Relaxed structures from a DFT study of an N dangling bond (backed by two Si) near the interface of Si3N4 on the polar faces of Al0.25Ga0.75N

They can include metastable forms and reference structures, such as a clean host or a free molecule. Learned potentials proposed many of the starting structures, and made any amorphous part.

A reaction's end (Al20Ga55H22N146Si50, charge +1), relaxed in r2SCAN:
293
Lattice="11.4786 0 0 -0.4415 11.4701 0 -0.3003 -0.2072 23.7841" pbc="T T T"
H 7.276 10.325 0.021
N 10.187 1.212 0.503
N 0.05 6.644 0.537
N 9.185 4.418 0.669
N 6.992 1.989 0.776
N 3.842 2.721 0.844
N 0.753 3.529 0.839
N 6.096 5.033 0.772
N 2.129 8.907 0.838
N 10.562 9.693 0.821
N 4.311 11.084 0.784
N 1.634 0.427 0.925
N 3.106 5.811 0.928
N 8.309 7.38 0.914
N 5.247 8.047 0.906
N 7.47 10.43 1.005
Ga 8.724 2.523 1.276
Ga 10.144 7.868 1.337
Al 9.245 10.966 1.336
Ga 6.543 0.287 1.435
Ga 3.358 0.897 1.443
Al 0.414 1.688 1.37
Ga 5.695 3.195 1.411
Ga 10.958 4.884 1.404
Ga 7.842 5.583 1.446
Ga 1.802 7.057 1.379
Al 0.843 10.197 1.411
Ga 2.589 4.109 1.463
Al 4.765 6.276 1.452
Ga 6.987 8.637 1.544
Ga 3.905 9.333 1.5
N 9.228 10.943 3.24
N 0.361 1.759 3.273
N 8.79 2.523 3.26
N 10.967 4.851 3.31
N 10.106 7.848 3.29
N 0.863 10.084 3.318
N 6.53 0.213 3.374
N 3.49 0.958 3.382
N 5.665 3.325 3.36
N 2.578 4.062 3.403
N 7.829 5.552 3.364
N 4.825 6.332 3.368
N 1.739 7.116 3.368
N 6.95 8.617 3.448
N 3.899 9.325 3.42
Ga 1.686 0.448 3.931
Ga 10.1 1.247 3.949
Ga 6.996 2.018 3.946
Al 3.044 5.834 3.932
Ga 10.552 9.654 3.935
Ga 3.903 2.757 3.991
Ga 0.808 3.524 3.97
Ga 9.205 4.296 3.959
Al 6.089 5.062 3.975
Ga -0.029 6.615 3.993
Ga 8.335 7.348 3.978
Al 5.218 8.082 4.015
Al 2.138 8.862 3.997
Ga 7.455 10.437 3.976
Ga 4.344 11.148 4.036
N 1.694 0.462 5.895
N 10.098 1.23 5.895
N 6.988 1.96 5.906
N 3.895 2.752 5.929
N 0.776 3.546 5.92
N 9.254 4.303 5.902
N 6.107 5.045 5.857
N 2.999 5.846 5.85
N -0.03 6.56 5.939
N 8.337 7.362 5.91
N 5.192 8.131 5.891
N 2.163 8.855 5.895
N 10.538 9.654 5.881
N 7.422 10.457 5.922
N 4.369 11.132 5.984
Al 6.547 0.214 6.534
Ga 8.762 2.501 6.516
Ga 5.669 3.262 6.535
Ga 2.57 4.053 6.526
Al 10.984 4.804 6.524
Ga 7.873 5.56 6.498
Ga 4.775 6.322 6.518
Al 1.722 7.098 6.493
Ga 10.114 7.875 6.532
Ga 6.977 8.644 6.505
Al 3.893 9.367 6.523
Ga 9.212 10.918 6.543
Ga 3.454 0.966 6.566
Ga 0.386 1.74 6.562
Ga 0.833 10.147 6.553
N 6.535 0.214 8.434
N 10.992 4.79 8.417
N 7.826 5.553 8.43
N 1.725 7.096 8.38
N 6.944 8.624 8.445
N 3.921 9.329 8.411
N 3.421 1.002 8.526
N 0.418 1.7 8.53
N 8.757 2.501 8.454
N 5.63 3.283 8.49
N 2.61 4.006 8.483
N 4.826 6.315 8.474
N 10.106 7.91 8.471
N 0.847 10.193 8.524
N 9.212 10.914 8.492
Ga 9.199 4.311 9.024
Al 6.106 5.032 9.046
Ga -0.04 6.602 9.025
Ga 8.314 7.359 9.011
Al 5.22 8.089 9.026
Ga 10.088 1.234 9.108
Ga 6.979 1.996 9.089
Al 3.897 2.757 9.103
Ga 0.841 3.517 9.132
Ga 3.02 5.814 9.087
Ga 2.154 8.856 9.11
Ga 7.427 10.406 9.078
Ga 4.307 11.133 9.062
Al 1.718 0.454 9.171
Ga 10.559 9.692 9.186
N 9.191 4.308 10.946
N 6.125 4.998 10.938
N -0.021 6.64 10.947
N 8.34 7.378 10.919
N 5.206 8.084 10.912
N 3.9 2.764 11.003
N 2.962 5.838 11.035
N 7.429 10.406 11.038
N 4.258 11.046 11.002
N 1.689 0.455 11.103
N 10.069 1.292 11.052
N 7.035 1.976 11.061
N 0.815 3.493 11.131
N 2.176 8.802 11.077
N 10.557 9.752 11.207
Ga 10.962 4.863 11.516
Ga 4.78 6.269 11.548
Ga 6.463 0.161 11.579
Al 8.782 2.574 11.569
Ga 5.669 3.229 11.624
Ga 7.857 5.615 11.568
Ga 10.094 7.899 11.595
Ga 6.978 8.593 11.553
Al 3.925 9.264 11.601
Ga 3.481 0.969 11.707
Al 0.349 1.707 11.655
Al 1.666 7.066 11.669
Ga 9.127 11.022 11.744
Ga 2.599 4.056 11.778
Ga 0.941 10.113 11.855
H 0.222 1.521 13.237
H 3.769 1.139 13.292
N 6.083 -0.012 13.409
N 8.932 2.939 13.376
N 10.784 5.192 13.446
N 4.999 6.102 13.447
N 6.969 8.276 13.441
N 8.062 5.759 13.484
N 1.387 7.14 13.544
N 9.981 7.809 13.491
N 4.052 8.681 13.552
N 5.567 3.141 13.722
N 2.942 4.271 13.657
N 9.009 -0.006 13.789
N 1.586 9.82 13.808
H 6.539 3.391 13.943
H -0.023 4.529 13.86
Si 9.136 4.557 13.921
H 4.254 9.618 13.942
Si 8.38 7.4 13.985
Si 5.48 7.61 14.03
Si -0.223 6.831 14.1
Si 4.547 4.651 14.204
H 0.43 2.666 14.277
Si 2.382 8.328 14.306
H 9.312 10.968 14.33
Si 5.586 1.334 14.415
Si 8.819 1.715 14.55
Si 6.947 11.176 14.469
N 0.543 3.38 15.012
N 7.242 1.376 15.127
Si 2.164 3.898 15.117
Si 0.912 10.594 15.094
N 1.544 0.796 15.361
N 10.676 10.659 15.479
N 9.187 4.316 15.594
N 10.084 1.832 15.749
N 3.356 2.743 15.716
N 5.675 7.645 15.745
N 8.435 7.82 15.698
N 4.648 0.462 15.755
N 6.585 10.17 15.779
N 4.701 4.838 15.942
N -0.397 6.776 15.857
Si 10.597 3.454 16.019
N 2.796 8.037 16.005
Si -0.089 0.822 16.062
Si 3.031 1.177 16.135
H 9.01 5.108 16.195
N 1.944 5.251 16.25
Si 7.021 8.577 16.278
Si 9.778 7.559 16.714
Si 4.365 7.924 16.74
Si 5.256 10.862 16.75
Si 4.533 3.349 16.832
N 1.256 10.008 16.759
H 6.422 2.075 16.919
Si 0.495 5.757 16.993
Si 3.439 5.394 17.051
Si -0.406 10.189 17.089
Si 2.507 9.158 17.435
N 4.237 9.579 17.364
N 11.065 4.198 17.467
N 5.688 2.37 17.573
H 6.816 6.043 17.705
N 10.213 8.929 17.716
N -0.168 0.329 17.811
N 2.599 1.34 17.791
N 6.826 0.119 18.011
N 9.406 6.44 17.952
N 4.058 6.698 17.953
N 7.068 8.76 17.999
N 3.486 4.004 18.06
H 2.066 0.587 18.194
N 0.608 6.787 18.421
Si 7.937 5.996 18.656
Si 7.33 10.358 18.706
Si 2.667 2.727 18.787
Si 10.064 3.917 18.896
Si 5.91 1.282 18.989
Si 10.291 0.686 19.146
N 9.645 2.237 19.053
N 8.364 4.441 19.223
Si 10.583 6.54 19.22
N 2.211 8.821 19.192
H 8.662 2.221 19.314
N 8.945 10.689 19.313
Si 10.065 9.295 19.409
Si 6.508 8.124 19.57
H 0.134 10.836 19.636
Si 4.277 6.283 19.67
N 4.984 -0.064 19.818
N 1.281 3.009 19.832
Si 1.623 7.271 19.772
N 10.949 5.006 19.918
N 3.8 2.308 19.992
N 5.426 4.91 20.018
N 2.558 5.855 20.127
N 7.521 6.876 20.106
N 4.908 7.919 20.135
N 0.007 9.966 20.149
N 6.41 2.488 20.215
N 9.929 7.816 20.179
N 6.646 9.758 20.171
Si 7.096 4.08 20.3
N 2.161 0.294 20.406
Si 1.802 10.013 20.441
Si 1.126 4.66 20.469
Si 4.896 3.375 20.611
Si 3.799 0.75 20.665
Si 4.801 9.73 20.665
Si 1.189 1.613 20.936
N 11.014 0.838 21.096
H -0.21 -0.158 21.229
Si 8.71 7.398 21.324
H 0.092 8.21 21.342
N 0.719 7.416 21.407
N 3.163 9.854 21.558
Si 7.267 10.108 21.773
N 8.356 0.313 22.02
N 7.352 4.337 22.035
N 0.776 4.843 22.181
N 9.563 6.048 22.203
N 8.235 8.778 22.17
H 7.533 0.844 22.336
N 4.09 0.944 22.34
N 4.523 3.65 22.269
N 5.546 10.154 22.265
N 1.695 2.317 22.409
N 10.119 3.03 22.356
H 5.471 6.145 22.393
Si 9.755 1.285 22.485
Si -0.149 6.262 22.511
Si 8.963 4.423 22.684
Si 5.77 4.76 22.808
Si 4.07 10.831 22.829
Si 3.452 2.42 22.915
Si 0.386 3.365 22.907
H 1.908 8.676 23.601
H 10.192 9.458 23.583
H 7.95 7.325 23.687
H 4.972 7.896 23.67

A reaction's end (Al20Ga55H22N146Si50, charge +1), relaxed in r2SCAN:
293
Lattice="11.4786 0 0 -0.4415 11.4701 0 -0.3003 -0.2072 23.7841" pbc="T T T"
H 7.269 10.316 0.017
N 10.185 1.195 0.489
N 0.042 6.623 0.538
N 9.177 4.404 0.67
N 6.984 1.978 0.771
N 3.832 2.711 0.834
N 0.746 3.51 0.835
N 6.089 5.024 0.768
N 2.121 8.894 0.834
N 10.552 9.675 0.825
N 4.301 11.079 0.775
N 1.627 0.411 0.917
N 3.1 5.801 0.926
N 8.303 7.368 0.914
N 5.239 8.039 0.903
N 7.462 10.419 1.002
Ga 8.716 2.511 1.271
Ga 10.138 7.848 1.343
Al 9.238 10.956 1.335
Ga 6.533 0.278 1.429
Ga 3.349 0.889 1.436
Al 0.407 1.673 1.366
Ga 5.686 3.186 1.405
Ga 10.952 4.866 1.403
Ga 7.834 5.571 1.446
Al 4.758 6.267 1.449
Ga 1.794 7.044 1.377
Al 0.836 10.184 1.409
Ga 2.582 4.097 1.458
Ga 6.981 8.627 1.542
Ga 3.898 9.327 1.495
N 9.223 10.935 3.238
N 0.356 1.749 3.269
N 8.786 2.514 3.256
N 10.963 4.841 3.309
N 10.101 7.837 3.293
N 0.858 10.075 3.315
N 6.524 0.206 3.369
N 3.484 0.951 3.376
N 5.66 3.317 3.355
N 2.573 4.054 3.399
N 7.824 5.544 3.364
N 4.82 6.325 3.366
N 1.734 7.108 3.366
N 6.945 8.61 3.446
N 3.894 9.318 3.415
Ga 1.682 0.44 3.93
Ga 10.096 1.239 3.948
Ga 6.991 2.01 3.942
Al 3.04 5.826 3.93
Ga 10.546 9.645 3.934
Ga 3.899 2.75 3.988
Ga 0.804 3.514 3.969
Ga 9.201 4.287 3.958
Al 6.084 5.055 3.974
Ga -0.033 6.605 3.994
Ga 8.329 7.34 3.979
Al 5.213 8.075 4.013
Al 2.134 8.854 3.994
Ga 7.449 10.43 3.974
Ga 4.339 11.141 4.033
N 2.997 5.842 5.849
N 1.691 0.458 5.893
N 10.095 1.227 5.894
N 6.986 1.956 5.904
N 3.893 2.748 5.927
N 0.773 3.542 5.918
N 9.251 4.299 5.901
N 6.105 5.042 5.856
N -0.032 6.556 5.939
N 8.334 7.358 5.91
N 5.189 8.128 5.889
N 2.161 8.851 5.893
N 10.535 9.65 5.88
N 7.419 10.454 5.92
N 4.366 11.128 5.981
Al 6.544 0.211 6.533
Ga 8.76 2.498 6.516
Ga 5.667 3.259 6.535
Ga 2.568 4.049 6.525
Al 10.982 4.8 6.524
Ga 7.871 5.556 6.499
Ga 4.773 6.319 6.519
Al 1.72 7.094 6.492
Ga 10.112 7.871 6.532
Ga 6.974 8.641 6.505
Al 3.891 9.364 6.522
Ga 9.209 10.914 6.543
Ga 3.452 0.963 6.565
Ga 0.383 1.736 6.562
Ga 0.831 10.143 6.553
N 6.535 0.215 8.434
N 10.992 4.79 8.418
N 7.826 5.554 8.432
N 1.726 7.095 8.379
N 6.945 8.624 8.446
N 3.922 9.329 8.411
N 3.421 1.002 8.525
N 0.418 1.7 8.53
N 8.757 2.502 8.455
N 5.63 3.284 8.491
N 2.611 4.006 8.483
N 4.827 6.315 8.475
N 10.106 7.91 8.471
N 0.847 10.192 8.523
N 9.212 10.915 8.492
Ga 9.199 4.312 9.028
Al 6.107 5.033 9.049
Ga -0.039 6.603 9.026
Ga 8.315 7.36 9.014
Al 5.222 8.09 9.028
Ga 10.087 1.236 9.109
Ga 6.979 1.997 9.091
Al 3.898 2.757 9.102
Ga 0.841 3.517 9.133
Ga 3.021 5.814 9.088
Ga 2.155 8.856 9.11
Ga 7.427 10.407 9.08
Ga 4.308 11.133 9.063
Al 1.718 0.455 9.17
Ga 10.559 9.692 9.186
N 6.129 5.003 10.942
N -0.017 6.644 10.948
N 8.344 7.383 10.923
N 5.212 8.089 10.915
N 3.902 2.767 11.002
N 9.193 4.315 10.951
N 2.965 5.842 11.035
N 7.431 10.411 11.04
N 4.261 11.05 11.003
N 1.69 0.459 11.1
N 10.069 1.298 11.053
N 7.038 1.98 11.062
N 0.817 3.497 11.132
N 2.181 8.805 11.076
N 10.559 9.756 11.205
Ga 10.966 4.868 11.521
Ga 6.465 0.166 11.581
Al 8.785 2.58 11.574
Ga 5.671 3.233 11.625
Ga 7.859 5.623 11.578
Ga 4.783 6.275 11.55
Ga 10.099 7.903 11.597
Ga 6.983 8.599 11.559
Al 3.928 9.269 11.602
Ga 3.482 0.972 11.707
Al 0.351 1.711 11.654
Al 1.67 7.071 11.671
Ga 9.13 11.027 11.746
Ga 2.603 4.06 11.777
Ga 0.944 10.117 11.853
H 0.221 1.522 13.234
H 3.765 1.143 13.293
N 6.087 -0.003 13.412
N 8.936 2.95 13.382
N 5.007 6.114 13.449
N 10.79 5.205 13.451
N 8.072 5.777 13.496
N 1.395 7.151 13.547
N 9.993 7.824 13.494
N 6.98 8.291 13.451
N 4.06 8.692 13.555
N 5.573 3.148 13.721
N 2.95 4.28 13.653
N 9.014 0.001 13.794
N 1.587 9.831 13.8
H 6.546 3.395 13.94
H -0.017 4.54 13.865
Si 9.142 4.57 13.928
H 4.263 9.63 13.942
Si 8.396 7.421 13.998
Si 5.49 7.621 14.037
Si -0.214 6.844 14.106
Si 4.555 4.66 14.202
H 0.436 2.669 14.279
Si 2.387 8.343 14.306
H 9.314 10.973 14.337
Si 5.59 1.341 14.42
Si 6.951 11.184 14.473
Si 8.825 1.723 14.555
N 0.549 3.389 15.008
N 7.246 1.385 15.131
Si 2.171 3.904 15.112
Si 0.912 10.611 15.084
N 1.537 0.814 15.351
N 10.679 10.658 15.502
N 9.195 4.325 15.599
N 3.368 2.748 15.707
N 8.466 7.865 15.713
N 4.651 0.464 15.759
N 10.089 1.838 15.755
N 5.687 7.657 15.754
N 6.586 10.182 15.785
N 4.71 4.847 15.939
N -0.384 6.796 15.865
Si 10.605 3.461 16.019
N 2.803 8.054 16.006
Si -0.088 0.825 16.078
Si 3.029 1.184 16.128
H 9.031 5.121 16.2
N 1.95 5.257 16.244
Si 7.032 8.593 16.285
Si 9.807 7.587 16.738
Si 4.368 7.936 16.742
N 1.288 10.042 16.736
Si 4.542 3.355 16.827
Si 5.261 10.87 16.76
H 6.427 2.074 16.914
Si 3.445 5.403 17.044
Si 0.501 5.758 16.994
Si -0.363 10.211 17.112
Si 2.509 9.18 17.439
N 4.243 9.583 17.386
N 11.07 4.211 17.463
N 5.696 2.372 17.569
H 6.811 6.057 17.696
N -0.139 0.333 17.829
N 2.597 1.355 17.78
N 10.311 8.938 17.785
N 9.401 6.453 17.949
N 6.845 0.127 18.022
N 4.049 6.711 17.952
N 7.086 8.772 18.005
N 3.499 4.015 18.052
H 2.062 0.608 18.192
N 0.609 6.76 18.431
Si 7.93 6.004 18.649
Si 7.354 10.366 18.719
Si 2.674 2.742 18.772
Si 10.06 3.912 18.889
Si 5.913 1.285 18.989
H 8.632 2.202 19.039
N 9.646 2.233 19.006
Si 10.333 0.697 19.173
N 8.355 4.443 19.206
Si 10.576 6.526 19.223
N 2.08 8.879 19.188
N 8.974 10.693 19.338
Si 10.089 9.308 19.467
Si 6.501 8.134 19.567
Si 4.274 6.285 19.668
N 4.978 -0.058 19.805
N 1.287 3.036 19.807
Si 1.611 7.272 19.777
N 10.931 4.993 19.926
N 3.793 2.313 19.985
N 5.424 4.912 20.016
N 2.568 5.865 20.124
N 7.498 6.874 20.107
N 4.893 7.935 20.121
N 6.401 2.488 20.214
N 9.901 7.793 20.171
N 6.647 9.764 20.171
Si 7.095 4.074 20.293
N 2.137 0.316 20.352
Si 1.12 4.67 20.466
N -0.051 9.863 20.544
Si 1.733 10.063 20.465
Si 3.78 0.748 20.644
Si 4.89 3.377 20.606
Si 4.784 9.743 20.653
Si 1.187 1.641 20.891
N 11.016 0.884 21.015
H -0.139 -0.108 21.078
Si 8.695 7.382 21.322
H 0.092 8.12 21.297
N 0.708 7.33 21.402
H -0.443 9.7 21.472
N 3.137 9.877 21.543
Si 7.258 10.105 21.773
N 8.352 0.305 22.011
N 7.344 4.328 22.032
N 0.769 4.813 22.182
N 9.547 6.031 22.208
N 8.249 8.784 22.163
H 7.532 0.846 22.318
N 4.073 0.941 22.323
N 4.513 3.649 22.264
N 5.531 10.15 22.256
N 1.682 2.3 22.39
N 10.107 3.017 22.356
H 5.471 6.143 22.394
Si 9.748 1.277 22.468
Si -0.161 6.224 22.513
Si 8.95 4.408 22.684
Si 5.762 4.754 22.804
Si 4.053 10.831 22.817
Si 3.439 2.415 22.902
Si 0.377 3.339 22.902
H 1.904 8.662 23.597
H 10.148 9.429 23.59
H 7.949 7.306 23.687
H 4.966 7.887 23.667

A reaction's end (Al20Ga55H22N146Si50, charge +1), relaxed in r2SCAN:
293
Lattice="11.4786 0 0 -0.4415 11.4701 0 -0.3003 -0.2072 23.7841" pbc="T T T"
H 7.258 10.314 0.006
N 10.208 1.196 0.465
N 0.043 6.632 0.532
N 9.172 4.41 0.672
N 6.987 1.981 0.766
N 3.826 2.715 0.825
N 0.742 3.525 0.83
N 6.088 5.03 0.757
N 2.128 8.903 0.813
N 10.564 9.685 0.795
N 4.299 11.079 0.769
N 1.648 0.425 0.879
N 3.102 5.807 0.924
N 8.301 7.373 0.904
N 5.242 8.042 0.893
N 7.464 10.42 0.989
Ga 8.732 2.509 1.234
Ga 10.134 7.85 1.319
Al 9.238 10.966 1.299
Ga 6.548 0.28 1.417
Al 0.345 1.736 1.374
Ga 5.698 3.2 1.389
Ga 2.577 4.108 1.449
Ga 10.943 4.885 1.392
Ga 7.833 5.575 1.436
Al 4.763 6.27 1.439
Ga 1.79 7.043 1.363
Al 0.825 10.124 1.415
Ga 3.445 0.918 1.466
Ga 6.985 8.63 1.532
Ga 3.909 9.323 1.486
N 8.796 2.513 3.239
N 9.227 10.937 3.214
N 0.376 1.733 3.252
N 5.661 3.319 3.344
N 10.967 4.842 3.301
N 10.107 7.846 3.276
N 0.867 10.105 3.29
N 6.524 0.208 3.359
N 3.474 0.951 3.373
N 2.575 4.058 3.391
N 7.826 5.548 3.356
N 4.822 6.329 3.358
N 1.734 7.12 3.355
N 6.947 8.613 3.437
N 3.896 9.322 3.406
Ga 10.093 1.236 3.938
Ga 6.999 2.014 3.93
Ga 9.201 4.288 3.947
Al 3.042 5.834 3.921
Ga 10.54 9.651 3.923
Ga 1.686 0.447 3.971
Ga 3.904 2.765 3.989
Ga 0.808 3.522 3.963
Al 6.087 5.059 3.967
Ga -0.033 6.609 3.986
Ga 8.332 7.343 3.97
Al 5.217 8.076 4.008
Al 2.14 8.859 3.988
Ga 7.452 10.431 3.964
Ga 4.349 11.137 4.034
N 6.106 5.042 5.848
N 2.997 5.843 5.84
N 1.694 0.459 5.904
N 10.101 1.226 5.881
N 6.988 1.957 5.892
N 3.894 2.748 5.92
N 0.774 3.539 5.908
N 9.253 4.299 5.891
N -0.03 6.557 5.93
N 8.336 7.36 5.901
N 5.19 8.13 5.882
N 2.16 8.856 5.883
N 10.541 9.652 5.866
N 7.423 10.455 5.909
N 4.368 11.13 5.974
Al 6.55 0.212 6.53
Ga 8.762 2.499 6.511
Ga 5.671 3.26 6.533
Ga 2.569 4.051 6.524
Al 10.982 4.801 6.518
Ga 7.873 5.557 6.494
Ga 4.774 6.319 6.516
Al 1.721 7.095 6.489
Ga 10.113 7.872 6.528
Ga 6.976 8.642 6.502
Al 3.893 9.364 6.522
Ga 9.212 10.914 6.54
Ga 3.46 0.965 6.574
Ga 0.38 1.741 6.569
Ga 0.83 10.138 6.561
N 6.537 0.213 8.428
N 8.759 2.499 8.447
N 10.993 4.788 8.41
N 7.827 5.551 8.425
N 1.727 7.095 8.374
N 6.945 8.623 8.44
N 3.921 9.328 8.406
N 3.423 1 8.525
N 0.418 1.698 8.527
N 5.631 3.282 8.484
N 2.611 4.004 8.478
N 4.828 6.313 8.469
N 10.107 7.91 8.464
N 0.847 10.189 8.521
N 9.213 10.912 8.485
Ga 9.2 4.31 9.027
Al 6.108 5.031 9.048
Ga -0.038 6.601 9.025
Ga 8.316 7.357 9.012
Al 5.222 8.088 9.028
Ga 10.086 1.232 9.112
Ga 6.981 1.995 9.091
Al 3.9 2.756 9.105
Ga 0.842 3.517 9.136
Ga 3.021 5.813 9.089
Ga 2.156 8.854 9.116
Ga 7.428 10.406 9.082
Ga 4.311 11.13 9.068
Al 1.718 0.452 9.173
Ga 10.558 9.69 9.192
N 9.194 4.309 10.947
N 6.129 4.998 10.939
N -0.017 6.639 10.944
N 8.344 7.378 10.918
N 5.21 8.084 10.912
N 3.903 2.762 11.001
N 2.965 5.838 11.033
N 7.431 10.408 11.04
N 4.263 11.046 11.004
N 1.687 0.451 11.094
N 10.068 1.292 11.052
N 7.039 1.978 11.059
N 0.818 3.492 11.13
N 2.18 8.803 11.078
N 10.558 9.752 11.205
Ga 10.966 4.864 11.525
Ga 6.465 0.164 11.588
Al 8.786 2.576 11.577
Ga 5.67 3.227 11.63
Ga 7.86 5.617 11.58
Ga 4.784 6.269 11.554
Ga 10.098 7.897 11.6
Ga 6.983 8.593 11.56
Al 3.929 9.264 11.607
Ga 3.477 0.966 11.711
Al 0.351 1.704 11.656
Al 1.67 7.067 11.674
Ga 2.604 4.055 11.783
Ga 9.13 11.022 11.758
Ga 0.944 10.113 11.868
H 0.225 1.505 13.232
H 3.723 1.122 13.288
N 6.092 0.003 13.418
N 8.94 2.942 13.383
N 10.792 5.197 13.45
N 6.978 8.28 13.447
N 8.073 5.767 13.494
N 5.006 6.106 13.45
N 1.394 7.147 13.545
N 9.992 7.815 13.493
N 4.057 8.69 13.554
N 5.576 3.139 13.723
N 2.952 4.271 13.656
N 9.02 -0.008 13.798
N 1.574 9.828 13.811
H 6.549 3.39 13.94
H -0.017 4.531 13.868
Si 9.145 4.562 13.932
H 4.26 9.624 13.948
Si 8.394 7.412 14.001
Si 5.488 7.615 14.039
Si -0.215 6.837 14.112
Si 4.556 4.653 14.209
H 0.441 2.648 14.29
Si 2.382 8.339 14.311
H 9.319 10.967 14.35
Si 5.604 1.339 14.442
Si 6.956 11.178 14.481
Si 8.835 1.718 14.562
N 0.55 3.384 15.002
N 7.258 1.379 15.144
Si 2.171 3.893 15.117
Si 0.895 10.601 15.103
N 1.524 0.803 15.375
N 10.668 10.645 15.525
N 9.2 4.317 15.601
N 3.369 2.735 15.709
N 8.462 7.852 15.71
N 4.656 0.46 15.767
N 10.091 1.833 15.767
N 5.686 7.649 15.752
N 6.587 10.172 15.786
N 4.71 4.833 15.943
N -0.384 6.787 15.866
Si 10.613 3.454 16.023
N 2.805 8.042 16.004
Si -0.103 0.805 16.127
Si 3.022 1.173 16.14
H 9.04 5.112 16.205
N 1.95 5.247 16.246
Si 7.033 8.583 16.29
Si 9.803 7.579 16.742
Si 4.369 7.925 16.744
N 1.281 10.02 16.747
Si 4.541 3.342 16.835
Si 5.264 10.858 16.77
H 6.422 2.059 16.92
Si 3.443 5.39 17.049
Si 0.499 5.747 16.999
Si -0.371 10.193 17.143
Si 2.507 9.162 17.442
N 4.243 9.572 17.386
N 11.071 4.204 17.467
N 5.699 2.362 17.581
H 6.803 6.043 17.693
N 2.595 1.345 17.792
N 10.297 8.911 17.789
N -0.149 0.311 17.856
N 9.395 6.43 17.938
N 6.853 0.114 18.029
N 4.052 6.698 17.951
N 7.081 8.76 18.006
N 3.496 4.001 18.056
H 2.018 0.614 18.183
N 0.604 6.74 18.44
H 8.752 2.135 18.472
Si 7.924 5.989 18.644
Si 7.369 10.352 18.728
Si 2.667 2.73 18.787
Si 10.057 3.882 18.901
Si 5.925 1.272 19.003
N 9.633 2.2 18.978
N 8.35 4.425 19.194
Si 10.563 6.506 19.218
N 2.107 8.843 19.185
Si 10.35 0.677 19.258
N 8.973 10.663 19.36
Si 10.108 9.289 19.488
Si 6.498 8.119 19.566
Si 4.269 6.276 19.669
N 4.977 -0.06 19.814
N 1.289 3.025 19.822
Si 1.603 7.263 19.786
N 10.923 4.973 19.933
N 3.784 2.309 20
N 5.421 4.904 20.021
N 2.56 5.854 20.128
N 7.497 6.86 20.102
N 4.89 7.921 20.125
N 6.389 2.475 20.23
N 9.903 7.765 20.169
N 6.635 9.75 20.17
Si 7.104 4.044 20.286
N 2.132 0.312 20.368
Si 1.714 10.055 20.422
Si 1.121 4.655 20.458
N -0.031 9.882 20.45
Si 3.765 0.741 20.645
Si 4.887 3.371 20.603
Si 4.781 9.732 20.648
Si 1.115 1.597 20.885
H -0.393 10.704 20.949
N 10.978 0.932 20.99
Si 8.695 7.373 21.315
N 0.707 7.366 21.417
H 0.158 8.225 21.371
N 3.134 9.874 21.53
Si 7.264 10.091 21.762
N 8.359 0.286 22.01
N 7.341 4.322 22.029
N 0.777 4.819 22.179
N 9.546 6.029 22.215
N 8.217 8.751 22.175
H 7.551 0.831 22.333
N 4.047 0.933 22.335
Si 9.793 1.262 22.343
N 4.503 3.649 22.266
N 5.533 10.144 22.261
N 1.639 2.253 22.411
N 10.095 3.036 22.372
H 5.464 6.149 22.389
Si -0.162 6.237 22.489
Si 8.949 4.41 22.679
Si 5.761 4.758 22.784
Si 4.055 10.822 22.796
Si 3.426 2.419 22.883
Si 0.352 3.347 22.885
H 1.407 0.294 23.645
H 1.909 8.654 23.576
H 10.184 9.436 23.556
H 7.944 7.326 23.676
H 4.973 7.893 23.656
